Relaxed structures: CaFI on HfSSe

In the stack, the two sheets are strained by up to about 3% to share a cell.

The stack (Ca24F24Hf16I24S16Se16), relaxed in r2SCAN+rVV10:
120
Lattice="12.693 0 0 5.7206 14.9564 0 0 0 26.5087" pbc="T T F"
S 5.219 1.853 7.008
S 11.562 1.85 7.006
S 1.97 3.723 7.007
S 8.313 3.721 7.008
S 5.065 5.588 7.008
S 11.412 5.59 7.004
S 8.158 7.459 7.005
S 14.506 7.457 7.007
S 4.908 9.328 7.008
S 11.256 9.328 7.006
S 8.001 11.198 7.006
S 14.349 11.198 7.008
S 11.098 13.068 7.006
S 17.442 13.069 7.006
S 7.846 14.938 7.005
S 14.192 14.94 7.009
Hf 6.344 0.004 8.388
Hf 12.691 0.003 8.384
Hf 3.093 1.873 8.385
Hf 9.44 1.874 8.387
Hf 6.188 3.744 8.388
Hf 12.535 3.743 8.382
Hf 2.936 5.613 8.387
Hf 9.284 5.613 8.384
Hf 6.032 7.482 8.387
Hf 12.377 7.481 8.385
Hf 9.126 9.351 8.384
Hf 15.474 9.351 8.387
Hf 5.875 11.222 8.386
Hf 12.221 11.221 8.385
Hf 8.97 13.09 8.383
Hf 15.317 13.092 8.388
Se 4.22 0.01 9.98
Se 10.57 0.015 9.996
Se 0.971 1.883 9.97
Se 7.318 1.884 10
Se 4.066 3.752 9.998
Se 10.416 3.757 9.975
Se 7.164 5.626 9.988
Se 13.506 5.623 9.991
Se 3.911 7.492 9.993
Se 10.252 7.495 9.984
Se 7.003 9.367 9.985
Se 13.354 9.358 9.989
Se 10.105 11.229 9.985
Se 16.447 11.235 9.991
Se 6.852 13.101 9.988
Se 13.194 13.1 9.99
I 4.783 0.799 13.675
I 1.026 2.041 13.686
I 9.959 3.282 13.681
I 6.207 4.529 13.668
I 2.459 5.779 13.666
I 11.4 7.022 13.67
I 7.644 8.265 13.669
I 3.887 9.516 13.665
I 12.822 10.769 13.666
I 9.064 12.014 13.668
I 5.311 13.257 13.665
I 14.255 14.505 13.664
Ca 11.125 0.793 15.329
Ca 7.371 2.04 15.328
Ca 3.619 3.287 15.328
Ca 12.557 4.533 15.329
Ca 8.801 5.779 15.329
Ca 5.047 7.025 15.327
Ca 13.987 8.271 15.327
Ca 10.232 9.518 15.328
Ca 6.477 10.765 15.327
Ca 15.417 12.011 15.327
Ca 11.662 13.258 15.328
Ca 7.908 14.503 15.329
F 0.31 0.169 16.594
F 6.657 0.169 16.591
F 2.903 1.416 16.59
F 9.249 1.416 16.593
F 5.494 2.663 16.595
F 11.841 2.663 16.591
F 1.74 3.909 16.594
F 8.086 3.909 16.591
F 4.333 5.156 16.59
F 10.679 5.156 16.592
F 6.924 6.402 16.594
F 13.271 6.402 16.591
F 3.17 7.648 16.594
F 9.517 7.648 16.59
F 5.763 8.895 16.589
F 12.109 8.895 16.592
F 8.355 10.141 16.593
F 14.701 10.141 16.59
F 4.6 11.387 16.594
F 10.947 11.387 16.59
F 7.192 12.634 16.59
F 13.539 12.634 16.593
F 9.785 13.88 16.593
F 16.131 13.88 16.59
Ca 4.78 0.793 17.856
Ca 1.025 2.04 17.855
Ca 9.964 3.286 17.855
Ca 6.21 4.532 17.856
Ca 2.455 5.779 17.856
Ca 11.394 7.025 17.856
Ca 7.64 8.271 17.856
Ca 3.885 9.518 17.856
Ca 12.824 10.765 17.856
Ca 9.07 12.011 17.856
Ca 5.315 13.258 17.856
Ca 14.255 14.504 17.856
I 11.126 0.793 19.515
I 7.372 2.039 19.514
I 3.617 3.286 19.515
I 12.556 4.532 19.515
I 8.802 5.778 19.514
I 5.047 7.025 19.515
I 13.986 8.272 19.515
I 10.232 9.517 19.514
I 6.478 10.764 19.515
I 15.416 12.011 19.515
I 11.662 13.256 19.514
I 7.908 14.503 19.515
